Relaxed crystal structures

Li5NbO5 (C2/m), relaxed in HSE06:
{"group": "C2/m", "cell": {"a": 9.683, "b": 3.993, "c": 5.777, "beta": 108.83}, "sites": [["Li", "2a", 0, 0, 0], ["Li", "4i", 0.286, 0, 0.1553], ["Li", "4i", 0.3083, 0, 0.6371], ["Nb", "2c", 0, 0, 0.5], ["O", "2d", 0, 0.5, 0.5], ["O", "4i", 0.1448, 0, 0.3262], ["O", "4i", 0.157, 0, 0.8163]]}

K2GeAs2 (Ibam), relaxed in HSE06:
{"group": "Ibam", "cell": {"a": 7.055, "b": 13.4, "c": 6.594}, "sites": [["K", "8j", 0.1651, 0.3576, 0], ["Ge", "4a", 0, 0, 0.25], ["As", "8j", 0.1702, 0.1024, 0]]}

MgHg4Te5 (I-4), relaxed in HSE06:
{"group": "I-4", "cell": {"a": 10.344, "c": 6.541}, "sites": [["Mg", "2a", 0, 0, 0], ["Hg", "8g", 0.2005, 0.3999, 0.0003], ["Te", "2d", 0, 0.5, 0.75], ["Te", "8g", 0.0988, 0.1981, 0.247]]}
